Relaxed structures: Fd-3m MgSc2S4(100) on P41212 SiO2(001)

2 cells of MgSc2S4(100) on 5 of SiO2(001), with [001] along [120]; the film is strained by +4.2% and +4.2% in the plane and −5.2% along its normal. The learned potential PET-MAD placed the film on the substrate, for up to three pairs of terminations. DFT then relaxed up to 6 Å on each side of the interface, with the rest of the substrate held and the rest of the film rigid, and the same atoms of each slab alone.

The interface (14 Mg, 110 O, 56 S, 28 Sc and 55 Si atoms), relaxed in r2SCAN+rVV10:
263
Lattice="4.9536 9.9073 0 -9.9073 4.9536 0 0 0 50.4" pbc="T T F"
O -0.788 1.311 7.064
O -5.742 6.264 7.064
O -0.788 6.264 7.064
O -5.742 11.218 7.064
O -0.788 11.218 7.064
Si -9.432 5.897 7.809
Si -4.478 5.897 7.809
Si 0.475 5.897 7.809
Si -4.478 10.851 7.809
Si 0.475 10.851 7.809
O -8.805 4.433 7.976
O -3.851 4.433 7.976
O 1.103 4.433 7.976
O -3.851 9.386 7.976
O 1.103 9.386 7.976
O -3.611 1.916 8.745
O -8.564 6.87 8.745
O -3.611 6.87 8.745
O 1.343 6.87 8.745
O -3.611 11.824 8.745
Si -3.424 3.457 9.195
Si 1.529 3.457 9.195
Si -3.424 8.41 9.195
Si 1.529 8.41 9.195
Si -3.424 13.364 9.195
O -6.844 3.668 9.632
O -1.89 3.668 9.632
O -6.844 8.622 9.632
O -1.89 8.622 9.632
O 3.064 8.622 9.632
O -4.367 3.775 10.474
O 0.586 3.775 10.474
O -4.367 8.728 10.474
O 0.586 8.728 10.474
O -4.367 13.682 10.474
Si -5.907 3.99 10.907
Si -0.954 3.99 10.907
Si -5.907 8.944 10.907
Si -0.954 8.944 10.907
Si 4 8.944 10.907
O -6.117 5.529 11.345
O -1.163 5.529 11.345
O -6.117 10.483 11.345
O -1.163 10.483 11.345
O 3.79 10.483 11.345
O -1.302 3.046 12.165
O -6.256 7.999 12.165
O -1.303 7.999 12.165
O 3.651 7.999 12.165
O -1.303 12.953 12.165
Si -1.513 1.512 12.615
Si -6.466 6.466 12.615
Si -1.513 6.466 12.615
Si -6.466 11.42 12.615
Si -1.513 11.42 12.615
O -7.999 6.256 13.065
O -3.046 6.256 13.065
O 1.908 6.256 13.065
O -3.046 11.21 13.065
O 1.908 11.21 13.065
O -0.569 1.174 13.879
O -5.523 6.128 13.879
O -0.569 6.128 13.879
O -5.523 11.082 13.879
O -0.569 11.082 13.879
Si -8.943 5.918 14.329
Si -3.989 5.918 14.329
Si 0.964 5.918 14.329
Si -3.989 10.872 14.329
Si 0.964 10.872 14.329
O -8.733 4.385 14.779
O -3.779 4.385 14.779
O 1.174 4.385 14.779
O -3.779 9.338 14.779
O 1.174 9.338 14.779
O -3.651 1.908 15.593
O -8.605 6.862 15.593
O -3.651 6.862 15.593
O 1.302 6.862 15.593
O -3.651 11.815 15.593
Si -3.441 3.441 16.043
Si 1.512 3.441 16.043
Si -3.441 8.395 16.043
Si 1.513 8.395 16.043
Si -3.441 13.348 16.043
O -6.862 3.651 16.493
O -1.908 3.651 16.493
O -6.862 8.605 16.493
O -1.908 8.605 16.493
O 3.046 8.605 16.493
O -4.385 3.779 17.307
O 0.569 3.779 17.307
O -4.385 8.733 17.307
O 0.569 8.733 17.307
O -4.385 13.687 17.307
Si -5.918 3.989 17.756
Si -0.964 3.989 17.756
Si -5.918 8.943 17.756
Si -0.964 8.943 17.756
Si 3.989 8.943 17.756
O -6.128 5.523 18.206
O -1.174 5.523 18.206
O -6.128 10.476 18.206
O -1.174 10.476 18.206
O 3.779 10.476 18.206
O -1.302 3.046 19.02
O -6.256 7.999 19.02
O -1.303 7.999 19.02
O 3.651 7.999 19.02
O -1.303 12.953 19.02
Si -1.513 1.512 19.47
Si -6.466 6.466 19.47
Si -1.513 6.466 19.47
Si -6.466 11.42 19.47
Si -1.513 11.42 19.47
O 1.881 11.045 19.704
O 1.907 6.173 19.85
O -3.047 11.27 19.939
O -8.002 6.295 19.961
O -3.006 6.224 20.052
O -0.517 6.076 20.715
O -5.544 6.199 20.742
O -5.526 11.053 20.737
O -0.549 11.162 20.737
O -0.589 1.264 20.763
Si 0.999 10.809 21.028
Si 1.027 5.848 21.159
Si -4.057 5.913 21.25
Si -8.961 5.996 21.232
Si -3.984 10.944 21.21
O 0.964 9.272 21.515
O -8.819 4.447 21.646
O -3.612 9.408 21.623
O -4.081 4.367 21.695
O 1.347 4.376 21.751
O -3.234 1.863 22.096
O 1.469 6.836 22.346
O -8.609 6.904 22.533
O -3.806 6.921 22.512
O -3.75 11.902 22.485
Si -3.524 3.291 22.771
Si 1.451 8.382 22.769
Si -3.577 8.46 22.911
Si -3.582 13.452 22.958
Si 1.462 3.459 23.095
O 2.924 8.89 23.135
O -2.148 3.993 23.238
O -7.014 3.811 23.408
O -2.191 8.516 23.776
O -4.585 2.878 23.91
O -7.055 8.532 23.938
O 0.389 8.451 23.996
O -4.54 9.168 24.029
O 0.312 3.909 24.139
O -4.61 13.849 24.151
O -1.023 6.158 24.334
Si -1.155 4.523 24.382
Si 3.776 9.411 24.424
Si -5.959 3.454 24.595
Si -0.943 7.753 24.556
O -1.345 1.084 24.703
Si -5.907 8.985 24.995
O -5.523 4.667 25.474
S -2.036 11.729 25.624
Sc -3.023 9.393 25.81
O -6.045 10.327 25.814
O -1.306 8.236 26.063
S 2.752 8.705 26.116
S -1.971 3.888 26.201
Sc -2.365 1.281 26.379
S -4.911 7.668 26.382
Mg -4.293 5.257 26.787
Mg -6.362 11.656 27.148
S 0.392 10.653 27.948
S 1.173 6.503 28.11
Sc -0.845 8.162 28.145
S -7.78 7.984 28.201
Sc -1.983 11.935 28.217
S -4.391 13.01 28.177
Sc -0.104 4.224 28.287
S -6.172 4.467 28.3
S -2.26 6.032 28.307
S -3.068 9.604 28.283
S -0.936 1.687 28.395
Sc -8.476 5.588 28.471
Mg -5.425 8.495 29.032
Mg 1.984 11.083 29.754
S -6.02 10.613 30.591
S -3.543 3.379 30.703
Sc -2.298 5.751 30.748
S -4.736 6.724 30.704
Sc 1.477 6.721 30.691
S -0.825 7.959 30.72
S 2.788 8.971 30.696
Sc -4.704 12.869 30.7
Sc -5.929 4.385 30.783
S 0.01 4.519 30.78
S -2.209 11.982 30.77
S -8.419 5.319 30.895
Mg 0.839 2.485 31.98
Mg -1.638 9.915 31.98
S -1.213 1.815 33.207
Sc -3.498 3.106 33.241
Sc -4.735 6.821 33.24
S -7.018 8.112 33.208
S -3.69 9.245 33.207
Sc 2.695 9.298 33.24
Sc -5.975 10.537 33.241
S 0.413 10.589 33.208
S -5.781 4.397 33.272
S -2.451 5.531 33.273
S 1.649 6.873 33.272
S -4.928 12.961 33.273
Mg -0.398 6.199 34.501
Mg -2.875 13.63 34.501
S 0.273 4.149 35.727
S -8.501 5.774 35.729
S -1.07 8.251 35.729
S -2.203 11.579 35.727
Sc -1.018 1.863 35.758
S -3.442 2.912 35.792
S -4.785 7.012 35.791
Sc -7.209 8.058 35.761
Sc -3.494 9.294 35.758
S 2.646 9.489 35.791
S -5.919 10.342 35.792
Sc 0.222 10.535 35.761
Mg -4.115 4.961 37.02
Mg 3.316 7.438 37.02
S -6.19 4.226 38.136
S 1.241 6.702 38.136
S -0.786 1.942 38.283
Sc 0.145 4.344 38.282
Sc -8.491 5.49 38.275
S -2.083 5.602 38.263
Sc -1.06 7.967 38.275
S -3.263 9.373 38.283
Sc -2.332 11.774 38.282
S -4.56 13.032 38.263
S -7.489 7.98 38.358
S -0.058 10.457 38.358
Mg -2.937 1.471 39.244
Mg -5.414 8.901 39.244
S -4.737 6.695 40.286
S 2.694 9.172 40.286
Sc -5.905 4.33 40.585
Sc 1.525 6.807 40.585
S -3.584 3.23 40.807
S -8.307 5.339 40.776
S -0.877 7.816 40.776
S -6.061 10.661 40.807
S 0.214 4.581 40.871
Sc -2.364 5.541 40.947
S -2.262 12.011 40.871
Sc -4.841 12.971 40.947
Mg -8.01 7.752 41.321
Mg -0.58 10.229 41.321
Sc -4.676 7.63 42.556
Sc 2.755 10.107 42.556
S -3.038 6.066 43.217
S -5.515 13.496 43.217
S -6.841 7.591 43.349
S 0.589 10.067 43.349

The strained slab of Fd-3m MgSc2S4(100) alone (14 Mg, 56 S and 28 Sc atoms), relaxed in r2SCAN+rVV10:
98
Lattice="4.9536 9.9073 0 -9.9073 4.9536 0 0 0 30.72" pbc="T T F"
S 2.618 9.433 6.577
S -2.386 3.702 7.192
S -1.376 9.904 7.181
S -5.171 7.29 7.398
Sc -3.078 8.273 7.746
Sc 2.006 11.305 7.777
Mg -4.13 5.184 8.069
Mg 3.172 8.175 8.461
S -8.011 7.974 8.933
Sc -0.4 3.996 8.952
S -6.232 4.194 8.966
S -1.968 6.319 8.988
S 1.315 6.717 9.007
S -4.374 12.971 8.98
Sc -2.095 11.538 9.092
Sc -8.485 5.554 9.232
Sc -0.44 8.459 9.3
S -0.995 1.542 9.396
S 0.371 10.792 9.699
Mg -5.65 8.391 9.781
S -3.287 9.438 9.842
Mg 2.275 11.21 11.159
S -3.489 3.545 11.517
Sc -5.947 4.357 11.524
S -0.055 4.482 11.479
Sc 1.515 6.586 11.53
S -4.769 6.665 11.472
S 2.853 8.892 11.507
S -6.037 10.576 11.483
Sc -4.665 12.821 11.537
Sc -2.27 5.849 11.56
S -8.386 5.325 11.669
S -0.727 7.907 11.75
S -2.23 12.01 11.659
Mg 0.84 2.49 12.776
Mg -1.637 9.92 12.776
S -1.212 1.82 14.003
Sc -3.497 3.111 14.037
Sc -4.734 6.826 14.035
S -7.017 8.117 14.004
S -3.689 9.25 14.003
Sc 2.696 9.303 14.035
Sc -5.974 10.542 14.037
S 0.413 10.594 14.004
S -5.78 4.402 14.067
S -2.45 5.536 14.068
S 1.65 6.879 14.067
S -4.927 12.966 14.068
Mg -0.397 6.205 15.297
Mg -2.874 13.635 15.297
S 0.274 4.154 16.523
S -8.5 5.779 16.525
S -1.07 8.256 16.525
S -2.203 11.584 16.523
Sc -1.017 1.868 16.554
S -3.441 2.917 16.587
S -4.784 7.017 16.587
Sc -7.208 8.063 16.557
Sc -3.494 9.299 16.554
S 2.646 9.494 16.587
S -5.918 10.347 16.587
Sc 0.222 10.54 16.557
Mg -4.114 4.966 17.816
Mg 3.316 7.443 17.816
S -6.189 4.231 18.932
S 1.241 6.708 18.932
S -0.785 1.947 19.079
Sc 0.146 4.349 19.078
Sc -8.49 5.496 19.07
S -2.083 5.607 19.058
Sc -1.059 7.972 19.07
S -3.262 9.378 19.079
Sc -2.331 11.779 19.078
S -4.559 13.037 19.058
S -7.488 7.985 19.154
S -0.057 10.462 19.154
Mg -2.936 1.476 20.04
Mg -5.413 8.906 20.04
S -4.736 6.7 21.082
S 2.694 9.177 21.082
Sc -5.904 4.335 21.381
Sc 1.526 6.812 21.381
S -3.583 3.235 21.603
S -8.307 5.344 21.572
S -0.876 7.821 21.572
S -6.06 10.666 21.603
S 0.215 4.586 21.667
Sc -2.363 5.546 21.742
S -2.262 12.016 21.667
Sc -4.84 12.976 21.742
Mg -8.009 7.757 22.117
Mg -0.579 10.234 22.117
Sc -4.675 7.635 23.352
Sc 2.756 10.112 23.352
S -3.038 6.071 24.013
S -5.514 13.501 24.013
S -6.84 7.596 24.145
S 0.59 10.073 24.145

The interface (14 Mg, 110 O, 56 S, 28 Sc and 55 Si atoms), relaxed in r2SCAN+rVV10:
263
Lattice="4.9536 9.9073 0 -9.9073 4.9536 0 0 0 50.4" pbc="T T F"
O -1.911 1.301 6.866
O -6.865 6.255 6.866
O -1.911 6.255 6.866
O 3.043 6.255 6.866
O -1.911 11.208 6.866
Si -8.001 5.896 7.791
Si -3.047 5.896 7.791
Si 1.906 5.896 7.791
Si -3.047 10.85 7.791
Si 1.906 10.85 7.791
O -8.646 4.457 8.091
O -3.693 4.457 8.091
O 1.261 4.457 8.091
O -3.693 9.41 8.091
O 1.261 9.41 8.091
O -3.732 1.936 8.863
O -8.686 6.889 8.863
O -3.732 6.889 8.863
O 1.221 6.889 8.863
O -3.732 11.843 8.863
Si -3.45 3.454 9.338
Si 1.504 3.454 9.338
Si -3.45 8.407 9.338
Si 1.504 8.407 9.338
Si -3.45 13.361 9.338
O -6.868 3.633 9.81
O -1.915 3.633 9.81
O -6.868 8.587 9.81
O -1.915 8.587 9.81
O 3.039 8.587 9.81
O -4.394 3.786 10.598
O 0.56 3.786 10.598
O -4.394 8.74 10.598
O 0.56 8.74 10.598
O -4.394 13.693 10.598
Si -5.921 3.989 11.066
Si -0.968 3.989 11.066
Si -5.922 8.943 11.066
Si -0.968 8.943 11.066
Si 3.986 8.942 11.066
O -6.139 5.525 11.509
O -1.185 5.525 11.509
O -6.139 10.479 11.509
O -1.185 10.478 11.509
O 3.769 10.479 11.509
O -1.302 3.046 12.33
O -6.256 7.999 12.33
O -1.303 7.999 12.33
O 3.651 7.999 12.33
O -1.303 12.953 12.33
Si -1.513 1.512 12.78
Si -6.466 6.466 12.78
Si -1.513 6.466 12.78
Si -6.466 11.42 12.78
Si -1.513 11.42 12.78
O -7.999 6.256 13.23
O -3.046 6.256 13.23
O 1.908 6.256 13.23
O -3.046 11.21 13.23
O 1.908 11.21 13.23
O -0.569 1.174 14.044
O -5.523 6.128 14.044
O -0.569 6.128 14.044
O -5.523 11.082 14.044
O -0.569 11.082 14.044
Si -8.943 5.918 14.494
Si -3.989 5.918 14.494
Si 0.964 5.918 14.494
Si -3.989 10.872 14.494
Si 0.964 10.872 14.494
O -8.733 4.385 14.944
O -3.779 4.385 14.944
O 1.174 4.385 14.944
O -3.779 9.338 14.944
O 1.174 9.338 14.944
O -3.651 1.908 15.758
O -8.605 6.862 15.758
O -3.651 6.862 15.758
O 1.302 6.862 15.758
O -3.651 11.815 15.758
Si -3.441 3.441 16.208
Si 1.512 3.441 16.208
Si -3.441 8.395 16.208
Si 1.513 8.395 16.208
Si -3.441 13.348 16.208
O -6.862 3.651 16.658
O -1.908 3.651 16.658
O -6.862 8.605 16.658
O -1.908 8.605 16.658
O 3.046 8.605 16.658
O -4.385 3.779 17.472
O 0.569 3.779 17.472
O -4.385 8.733 17.472
O 0.569 8.733 17.472
O -4.385 13.687 17.472
Si -5.918 3.989 17.922
Si -0.964 3.989 17.922
Si -5.918 8.943 17.922
Si -0.964 8.943 17.922
Si 3.989 8.943 17.922
O -6.128 5.523 18.372
O -1.174 5.523 18.372
O -6.128 10.476 18.372
O -1.174 10.476 18.372
O 3.779 10.476 18.372
O -1.302 3.046 19.186
O -6.256 7.999 19.186
O -1.303 7.999 19.186
O 3.651 7.999 19.186
O -1.303 12.953 19.186
Si -1.513 1.512 19.635
Si -6.466 6.466 19.635
Si -1.513 6.466 19.635
Si -6.466 11.42 19.635
Si -1.513 11.42 19.635
O 1.867 6.307 19.949
O 1.899 11.147 20.004
O -3.062 6.382 20.052
O -7.959 6.092 20.18
O -3.029 11.166 20.154
O -5.497 6.014 20.843
O -0.548 1.096 20.887
O -0.592 6.253 20.938
O -5.552 11.086 20.91
O -0.544 11.251 20.919
Si 0.967 6.006 21.238
Si -3.962 5.897 21.298
Si 0.978 10.906 21.305
Si -4.023 10.856 21.4
O 1.053 4.431 21.549
Si -8.943 5.841 21.458
O -3.387 4.419 21.626
O 0.921 9.34 21.709
O -3.887 9.313 21.851
O -8.785 4.448 22.294
O -3.317 1.9 22.488
O 1.495 6.91 22.478
O -8.599 6.974 22.548
O -3.875 6.791 22.637
O -3.728 11.789 22.674
Si 1.499 3.574 22.818
Si -3.434 3.461 22.928
Si 1.428 8.456 22.947
Si -3.646 8.321 23.097
O -6.887 8.915 23.172
O -4.962 3.635 23.436
O 2.797 9.161 23.405
O -2.087 8.387 23.496
Si -3.743 13.201 23.467
O -2.2 3.84 23.932
O 0.498 3.921 24.084
O 0.392 8.466 24.227
O -0.975 6.121 24.316
O -4.594 8.683 24.372
O -0.746 11.038 24.408
O -2.383 13.216 24.378
Si -1.06 7.716 24.529
Si -0.855 12.648 24.507
O -5.033 13.227 24.478
Si -0.935 4.541 24.669
Si -6.194 8.77 24.662
Si 3.653 9.343 24.78
O -6.884 7.488 25.35
S -0.143 1.075 25.474
Sc 0.333 10.226 25.848
S -7.041 10.378 25.775
O 2.47 9.396 25.94
Sc 1.301 3.108 26.038
S -4.384 2.919 26.103
O -0.65 4.263 26.241
S -1.425 8.422 26.436
Mg 3.613 10.058 27.459
Mg -2.979 7.803 28.231
Sc -0.785 4.492 28.302
Sc -7.014 10.588 28.339
S -3.204 5.43 28.387
S -4.497 9.645 28.381
S -0.74 10.725 28.437
S -5.542 12.84 28.375
S -2.131 2.185 28.466
S 1.583 3.298 28.499
S -6.934 4.141 28.457
S 0.621 6.618 28.536
Sc -4.632 3.159 28.55
Sc -3.133 11.864 28.636
Mg -7.526 6.184 29.665
Mg 0.003 8.68 29.701
S -2.191 8.052 30.767
S 0.306 0.613 30.891
Sc -1.936 1.986 30.944
Sc -3.201 5.577 30.943
S -5.49 6.945 30.886
Sc -4.554 9.374 30.93
S 1.977 9.444 30.901
S -6.744 10.658 30.948
Sc -5.715 13.078 30.927
S -0.934 4.362 30.957
S -4.242 3.234 31.078
S -3.426 11.744 31.069
Mg 1.121 5.03 32.18
Mg -1.356 12.46 32.18
S -7.001 4.598 33.408
Sc -9.403 5.649 33.439
Sc -5.687 6.887 33.441
S 0.43 7.074 33.408
S -8.091 7.94 33.407
Sc -1.973 8.126 33.439
Sc 1.744 9.364 33.441
S -0.66 10.417 33.407
S -1.899 1.749 33.472
S -3.284 5.835 33.471
S 4.146 8.312 33.471
S -4.375 9.18 33.472
Mg -2.595 3.793 34.701
Mg -5.072 11.223 34.701
S -4.639 3.099 35.927
S -0.55 4.486 35.929
S -7.116 10.53 35.927
S -3.027 11.916 35.929
Sc -6.929 4.413 35.961
S -9.22 5.724 35.991
S -5.876 6.815 35.991
Sc 0.501 6.89 35.961
Sc -8.169 8.126 35.958
S -1.79 8.201 35.991
S 1.555 9.292 35.991
Sc -0.739 10.602 35.958
Mg -3.832 7.507 37.22
Mg 3.598 9.983 37.22
S -3.176 5.405 38.336
S -5.653 12.836 38.336
S -2.062 2.086 38.462
Sc -4.405 3.113 38.482
S 1.663 3.405 38.483
Sc -0.784 4.324 38.474
S -4.539 9.516 38.462
Sc -6.882 10.544 38.482
S -0.814 10.835 38.483
Sc -3.26 11.754 38.474
S -6.824 4.142 38.558
S 0.607 6.619 38.558
Mg -7.332 6.355 39.444
Mg 0.099 8.831 39.444
S -9.503 5.572 40.486
S -2.072 8.049 40.486
Sc -3.263 5.696 40.785
Sc -5.74 13.126 40.785
S -1.014 4.379 40.976
S -5.536 6.893 41.007
S 1.895 9.37 41.007
S -3.491 11.81 40.976
Sc -1.942 1.825 41.147
S -4.258 3.311 41.071
Sc -4.419 9.255 41.147
S -6.734 10.742 41.071
Mg -6.693 3.588 41.521
Mg 0.737 6.065 41.521
Sc -8.791 6.182 42.756
Sc -1.361 8.659 42.756
S -1.118 1.6 43.417
S -3.595 9.03 43.417
S -7.524 4.426 43.549
S -0.093 6.903 43.549
